Relaxed surfaces of Ag2Ti2AsPO10 (Pna21)

Miller indices refer to the conventional cell with roughly a = 12.6 Å, b = 6.3 Å, c = 10.6 Å. A slab's termination, or an adsorbate's site, needn't be the most stable one. Unless it was free, the lattice is the bulk crystal's, which may come from another functional.

A (001) slab (8 Ag, 4 As, 40 O, 4 P and 8 Ti atoms), relaxed in r2SCAN+rVV10 with the first 28 atoms held:
64
Lattice="6.2867 0 0 0 12.7613 0 0 0 24.9539" pbc="T T F"
O 3.734 6.187 10.735
O 5.696 12.567 10.735
O 1.629 1.424 11.448
P 2.808 2.396 11.438
O 1.514 7.805 11.448
P 0.335 8.776 11.438
Ti 5.992 1.644 11.5
Ti 3.438 8.025 11.5
O 4.052 1.654 11.919
O 5.378 8.035 11.919
O 2.559 3.608 12.368
O 0.585 9.989 12.368
O 6.214 3.201 12.627
Ag 4.713 4.915 12.586
O 3.216 9.582 12.627
Ag 4.717 11.296 12.586
O 5.929 0.464 13.377
O 3.501 6.845 13.377
Ti 1.238 3.671 13.831
O 1.035 5.572 13.793
Ti 1.905 10.052 13.831
O 2.109 11.953 13.793
As 1.026 0.383 14.346
O 1.903 1.817 14.269
As 2.118 6.764 14.346
O 1.241 8.198 14.269
Ag 4.257 2.104 14.475
Ag 5.173 8.485 14.475
O 3.137 2.785 7.338
O 0.006 9.166 7.338
Ag 1.853 1.182 7.786
Ag 1.29 7.562 7.786
O 4.683 0.855 8.292
O 4.747 7.236 8.292
O 2.334 5.81 8.383
O 0.81 12.19 8.383
Ti 4.26 2.745 8.611
Ti 5.17 9.126 8.611
O 4.825 4.618 8.718
O 4.605 10.999 8.718
As 3.875 5.995 9.046
As 5.555 12.376 9.046
Ag 0.935 4.223 9.235
Ag 2.208 10.604 9.235
O 5.886 2.497 9.956
O 2.986 2.929 10.005
O 3.544 8.877 9.956
O 0.158 9.31 10.005
O 2.845 3.988 15.082
O 0.298 10.368 15.082
O 6.198 3.51 15.238
O 3.232 9.891 15.238
O 0.524 0.12 15.943
O 2.62 6.501 15.943
Ti 2.92 4.787 16.596
Ti 0.223 11.167 16.596
P 6.068 3.675 16.815
P 3.362 10.055 16.815
O 4.795 4.626 16.99
O 4.635 11.007 16.99
O 1.131 4.425 17.204
O 2.012 10.806 17.204
O 5.862 2.396 17.504
O 3.568 8.777 17.504

A (100) slab (8 Ag, 4 As, 40 O, 4 P and 8 Ti atoms), relaxed in r2SCAN+rVV10 with the first 24 atoms held:
64
Lattice="6.2867 0 0 0 10.4718 0 0 0 27.4827" pbc="T T F"
Ag 4.717 1.208 12.016
O 4.657 5.306 11.975
Ti 0.295 5.358 12.195
O 2.235 5.777 12.205
O 4.384 8.127 12.368
Ag 2.029 8.332 12.655
O 0.45 3.77 12.92
P 3.478 5.296 12.947
O 0.585 0.99 13.324
Ti 1.905 2.452 13.261
O 3.285 3.874 13.509
O 3.216 1.248 13.731
O 0.073 6.484 13.752
O 0.142 9.109 13.974
O 3.728 6.226 14.159
Ti 5.048 7.688 14.222
P 0.335 0.06 14.536
O 3.593 9.006 14.563
Ag 5.173 3.096 14.827
O 1.241 2.891 15.114
Ti 3.438 0.122 15.287
O 5.378 0.541 15.277
O 1.514 0.07 15.508
Ag 1.574 6.444 15.466
O 4.883 6.534 7.159
O 3.087 9.094 7.539
O 1.693 0.699 7.867
Ti 4.613 8.035 7.906
O 6.09 9.13 8.022
P 2.819 10.301 8.485
Ag 5.797 5.368 8.628
O 4.128 0.509 8.836
O 2.385 3.439 8.79
Ti 0.287 0.017 9.062
Ag 4.395 2.897 9.313
O 0.074 1.937 9.69
O 4.332 7.72 9.737
O 1.997 9.833 9.749
As 1.336 3.078 10.004
O 0.437 4.491 10.355
O 5.829 9.835 10.779
As 5.346 8.211 10.996
O 0.388 7.207 11.098
O 2.166 2.438 11.353
O 5.31 7.674 16.13
O 3.531 1.971 16.385
As 2.203 2.975 16.487
O 2.685 4.599 16.704
O 3.58 9.727 17.128
As 4.48 8.314 17.479
O 1.188 2.484 17.745
O 5.14 4.597 17.733
O 3.217 7.173 17.793
Ag 1.252 8.133 18.17
Ti 3.43 5.253 18.421
O 0.985 5.745 18.647
O 5.528 8.675 18.692
Ag 2.653 0.132 18.854
P 5.962 5.065 18.998
O 2.947 3.894 19.461
Ti 1.47 2.799 19.577
O 4.836 5.935 19.616
O 6.23 3.859 19.943
O 1.739 1.298 20.324

A (011) slab (16 Ag, 8 As, 80 O, 8 P and 16 Ti atoms), relaxed in r2SCAN+rVV10 with the first 56 atoms held:
128
Lattice="12.214 0 0 0 12.7613 0 0 0 25.2599" pbc="T T F"
O 7.28 7.189 10.62
O 1.173 11.953 10.62
O 8.743 2.369 10.816
O 2.636 4.012 10.816
Ti 7.208 9.09 10.814
Ti 1.101 10.052 10.814
As 1.652 6.764 10.897
P 10.455 8.776 10.929
P 4.348 10.366 10.929
As 7.759 12.378 10.897
O 1.475 1.817 11.042
O 7.582 4.563 11.042
O 5.274 9.153 11.193
O 11.381 9.989 11.193
Ti 6.864 2.71 11.385
Ti 0.757 3.671 11.385
O 3.269 6.575 11.36
O 9.376 12.567 11.36
O 6.727 0.809 11.541
Ti 10.184 1.644 11.5
Ti 4.077 4.736 11.5
O 0.62 5.572 11.541
O 1.134 8.198 11.609
O 7.241 10.944 11.609
As 1.09 0.383 11.833
As 7.197 5.998 11.833
O 5.157 3.18 11.89
O 11.264 3.201 11.89
O 10.228 8.035 12.242
O 4.121 11.107 12.242
O 11.761 0.464 12.52
O 5.654 5.916 12.52
O 7.588 8.75 12.74
O 1.481 10.392 12.74
O 2.259 0.194 13.042
O 8.366 6.187 13.042
Ag 4.35 1.465 13.156
Ag 10.457 4.915 13.156
Ag 4.352 7.846 13.152
Ag 10.459 11.296 13.152
O 7.373 2.958 13.3
O 1.266 3.423 13.3
O 9.545 1.654 13.379
O 3.438 4.726 13.379
Ti 8.87 8.025 13.69
Ag 0.099 8.485 13.734
Ag 6.206 10.657 13.734
Ti 2.763 11.117 13.69
P 8.493 2.396 14.198
P 2.386 3.985 14.198
Ag 11.842 2.104 14.519
Ag 5.735 4.276 14.519
O 3.614 9.56 14.46
O 9.721 9.582 14.46
O 10.511 6.845 14.602
O 4.404 12.297 14.602
O 11.835 7.317 7.183
O 5.728 11.825 7.183
O 4.791 8.926 7.656
O 10.898 10.216 7.656
O 0.4 1.545 7.928
O 4.48 3.207 7.911
O 10.587 3.174 7.911
O 6.507 4.836 7.928
Ag 5.699 6.951 8.029
Ag 11.806 12.191 8.029
Ti 11.726 8.702 8.225
Ti 5.619 10.44 8.225
Ag 5.974 0.888 8.254
Ag 12.081 5.493 8.254
Ag 3.044 8.096 8.453
Ag 9.151 11.046 8.453
P 11.645 2.435 8.71
P 5.538 3.946 8.71
Ag 2.595 2.432 8.834
Ag 8.702 3.949 8.834
O 0.979 9.488 9.052
O 7.086 9.654 9.052
O 1.572 6.721 9.207
O 7.679 12.421 9.207
O 6.368 2.775 9.423
O 0.261 3.605 9.423
O 11.058 1.508 9.809
O 4.951 4.873 9.809
O 10.997 7.873 9.818
O 4.89 11.269 9.818
O 9.124 9.366 10.461
O 3.017 9.776 10.461
O 3.121 2.804 14.897
O 9.228 3.576 14.897
O 7.809 1.506 15.23
O 1.702 4.875 15.23
O 7.859 7.816 15.282
O 1.752 11.326 15.282
O 5.959 9.409 15.645
O 12.066 9.733 15.645
O 4.06 7.375 16.2
Ti 3.955 9.245 16.161
Ti 10.062 9.897 16.161
O 10.167 11.767 16.2
O 10.581 1.685 16.342
O 4.474 4.696 16.342
As 10.718 6.736 16.296
As 4.611 12.405 16.296
P 7.169 8.715 16.367
P 1.062 10.427 16.367
Ti 3.831 2.783 16.721
Ti 9.938 3.598 16.721
O 0.113 6.435 16.694
O 2.114 9.316 16.686
O 8.221 9.826 16.686
O 6.22 12.707 16.694
O 3.61 0.898 16.835
O 9.717 5.482 16.835
Ti 7.231 1.572 17.037
Ti 1.124 4.809 17.037
O 10.288 8.191 17.021
O 4.181 10.951 17.021
O 5.717 2.509 17.2
O 11.824 3.872 17.2
As 10.225 0.291 17.358
As 4.118 6.089 17.358
O 8.517 2.999 17.525
O 2.41 3.382 17.525
O 6.685 7.959 17.555
O 0.578 11.183 17.555
O 8.568 0.404 17.835
O 2.461 5.977 17.835

A (011) slab (16 Ag, 8 As, 80 O, 8 P and 16 Ti atoms), relaxed in r2SCAN+rVV10 with the first 56 atoms held:
128
Lattice="12.214 0 0 0 12.7613 0 0 0 25.2599" pbc="T T F"
O 7.28 7.189 10.62
O 1.173 11.953 10.62
O 8.743 2.369 10.816
O 2.636 4.012 10.816
Ti 7.208 9.09 10.814
Ti 1.101 10.052 10.814
As 1.652 6.764 10.897
P 10.455 8.776 10.929
P 4.348 10.366 10.929
As 7.759 12.378 10.897
O 1.475 1.817 11.042
O 7.582 4.563 11.042
O 5.274 9.153 11.193
O 11.381 9.989 11.193
Ti 6.864 2.71 11.385
Ti 0.757 3.671 11.385
O 3.269 6.575 11.36
O 9.376 12.567 11.36
O 6.727 0.809 11.541
Ti 10.184 1.644 11.5
Ti 4.077 4.736 11.5
O 0.62 5.572 11.541
O 1.134 8.198 11.609
O 7.241 10.944 11.609
As 1.09 0.383 11.833
As 7.197 5.998 11.833
O 5.157 3.18 11.89
O 11.264 3.201 11.89
O 10.228 8.035 12.242
O 4.121 11.107 12.242
O 11.761 0.464 12.52
O 5.654 5.916 12.52
O 7.588 8.75 12.74
O 1.481 10.392 12.74
O 2.259 0.194 13.042
O 8.366 6.187 13.042
Ag 4.35 1.465 13.156
Ag 10.457 4.915 13.156
Ag 4.352 7.846 13.152
Ag 10.459 11.296 13.152
O 7.373 2.958 13.3
O 1.266 3.423 13.3
O 9.545 1.654 13.379
O 3.438 4.726 13.379
Ti 8.87 8.025 13.69
Ag 0.099 8.485 13.734
Ag 6.206 10.657 13.734
Ti 2.763 11.117 13.69
P 8.493 2.396 14.198
P 2.386 3.985 14.198
Ag 11.842 2.104 14.519
Ag 5.735 4.276 14.519
O 3.614 9.56 14.46
O 9.721 9.582 14.46
O 10.511 6.845 14.602
O 4.404 12.297 14.602
O 11.838 7.318 7.182
O 5.731 11.824 7.182
O 4.795 8.926 7.644
O 10.902 10.216 7.644
O 0.403 1.548 7.928
O 4.478 3.21 7.909
O 10.585 3.171 7.909
O 6.51 4.832 7.928
Ag 5.703 6.949 8.02
Ag 11.81 12.193 8.02
Ti 11.724 8.704 8.223
Ti 5.617 10.438 8.223
Ag 5.977 0.887 8.25
Ag 12.084 5.494 8.25
Ag 3.058 8.094 8.462
Ag 9.165 11.048 8.462
P 11.645 2.435 8.71
P 5.538 3.945 8.71
Ag 2.592 2.435 8.827
Ag 8.699 3.945 8.827
O 0.974 9.49 9.057
O 7.081 9.652 9.057
O 1.576 6.722 9.208
O 7.683 12.42 9.208
O 6.365 2.774 9.423
O 0.258 3.607 9.423
O 11.059 1.508 9.809
O 4.952 4.872 9.809
O 10.995 7.874 9.817
O 4.888 11.268 9.817
O 9.124 9.368 10.463
O 3.017 9.774 10.463
O 3.118 2.801 14.895
O 9.225 3.579 14.895
O 7.805 1.507 15.228
O 1.698 4.874 15.228
O 7.863 7.829 15.294
O 1.756 11.313 15.294
O 5.976 9.452 15.613
O 12.083 9.69 15.613
O 4.101 7.371 16.223
Ti 3.969 9.234 16.162
Ti 10.076 9.908 16.162
O 10.208 11.771 16.223
O 10.57 1.693 16.336
O 4.463 4.687 16.336
As 10.714 6.74 16.298
As 4.607 12.401 16.298
P 7.177 8.755 16.355
P 1.07 10.387 16.355
Ti 3.827 2.781 16.722
Ti 9.934 3.6 16.722
O 0.108 6.437 16.692
O 2.13 9.285 16.672
O 8.237 9.857 16.672
O 6.215 12.705 16.692
O 3.602 0.892 16.832
O 9.709 5.489 16.832
Ti 7.227 1.572 17.034
Ti 1.12 4.809 17.034
O 10.287 8.199 17.02
O 4.18 10.943 17.02
O 5.707 2.504 17.209
O 11.814 3.877 17.209
As 10.227 0.309 17.378
As 4.12 6.072 17.378
O 8.512 3.001 17.525
O 2.405 3.379 17.525
O 6.64 8.038 17.543
O 0.533 11.104 17.543
O 8.555 0.401 17.821
O 2.448 5.979 17.821

A (101) slab (16 Ag, 8 As, 80 O, 8 P and 16 Ti atoms), relaxed in r2SCAN+rVV10 with the first 67 atoms held:
128
Lattice="6.2867 0 0 0 16.5079 0 0 0 31.6232" pbc="T T F"
O 2.553 4.773 11.829
O 4.384 10.393 11.79
O 4.052 14.908 11.818
Ti 1.238 1.171 12.017
Ag 2.029 10.302 12.13
O 5.696 12.727 12.075
Ag 1.574 6.931 12.454
Ti 5.048 8.682 12.627
O 2.694 2.27 12.819
O 6.145 1.881 13.273
O 4.773 3.975 13.407
O 1.903 0.016 13.531
Ag 4.257 0.369 13.508
Ti 2.849 3.838 13.587
O 0.142 9.775 13.568
O 5.929 14.913 13.7
O 5.252 7.189 13.803
O 0.909 4.096 13.917
O 3.593 9.255 13.861
P 5.952 3.218 14.016
O 2.786 5.941 14.289
Ag 4.717 12.919 14.313
As 1.026 15.464 14.501
O 2.109 14.192 14.83
As 4.169 6.618 14.987
P 0.335 10.243 15.024
O 0.585 11.77 14.974
O 3.07 3.349 15.445
O 3.216 11.62 15.432
O 5.702 2.871 15.503
Ti 3.438 9.702 15.548
O 1.514 9.499 15.648
O 5.046 5.461 15.837
O 5.378 9.975 15.866
O 0.59 16.349 15.877
O 3.734 7.795 16.123
Ti 1.905 12.747 16.064
Ag 1.114 5.369 16.178
Ag 1.57 1.998 16.501
Ti 4.382 3.75 16.674
O 0.45 13.846 16.867
O 3.285 13.456 17.32
O 4.657 15.551 17.455
O 3.002 4.843 17.615
O 1.241 11.592 17.579
Ag 5.173 11.944 17.556
Ti 0.295 15.413 17.635
O 3.501 9.98 17.748
O 4.178 2.256 17.851
O 5.837 4.322 17.909
O 2.235 15.671 17.965
P 3.478 14.793 18.063
O 0.357 1.008 18.337
Ag 4.713 7.986 18.36
As 2.118 10.532 18.549
O 1.035 9.26 18.877
As 5.261 1.686 19.034
O 2.559 6.838 19.021
P 2.808 5.311 19.072
O 6.214 6.687 19.479
O 0.073 14.924 19.493
Ti 5.992 4.769 19.596
O 3.728 14.446 19.551
O 1.629 4.566 19.696
O 4.384 0.528 19.885
O 4.052 5.043 19.914
O 2.553 11.416 19.924
O 4.567 13.706 7.136
Ti 4.473 13.808 8.745
O 0.172 7.064 8.824
O 3.494 6.67 9.325
O 1.126 4.727 9.373
Ag 5.254 5.266 9.421
O 4.666 8.973 9.412
O 2.947 14.688 9.522
Ti 0.267 8.5 9.608
O 2.211 8.869 9.645
O 4.36 12.063 9.646
Ag 2.299 11.495 9.658
O 5.946 14.396 9.741
O 3.677 3.452 9.772
P 3.52 8.05 9.897
O 0.376 10.777 10.269
As 2.167 3.942 10.365
Ag 4.665 1.72 10.721
O 1.197 2.531 10.808
O 2.552 0.178 10.944
As 5.314 11.519 10.962
P 2.791 15.167 10.973
O 6.138 0.071 11.422
O 3.655 7.956 11.481
O 0.07 8.168 11.465
Ti 6.002 14.721 11.472
O 1.626 14.422 11.642
Ag 1.984 0.618 20.128
Ti 1.225 7.82 20.131
O 5.725 2.836 20.183
Ag 1.675 13.696 20.646
Ti 5.048 15.355 20.69
O 2.747 8.88 20.933
O 6.211 8.505 21.349
Ag 4.348 7.069 21.577
Ti 2.917 10.5 21.571
O 6.021 4.973 21.778
O 2.021 6.526 21.779
O 6.285 16.491 21.793
O 4.81 10.496 21.857
O 5.089 13.959 21.941
O 3.324 16.041 21.873
O 2.161 3.554 21.967
Ag 4.544 3.009 22.186
As 1.324 5.105 22.332
O 1.062 10.527 22.252
P 6.038 9.66 22.42
O 2.95 12.372 22.513
P 0.07 0.291 23.299
As 4.213 13.264 23.257
O 0.197 1.854 23.447
Ag 0.993 12.809 23.47
Ti 1.797 2.823 23.641
Ti 3.22 16.249 23.565
O 5.786 9.126 23.762
O 3.139 1.711 23.911
O 1.302 16.168 23.929
O 1.42 4.689 24.018
O 5.11 16.356 24.032
O 3.291 14.415 24.105
O 5.283 12.484 24.221
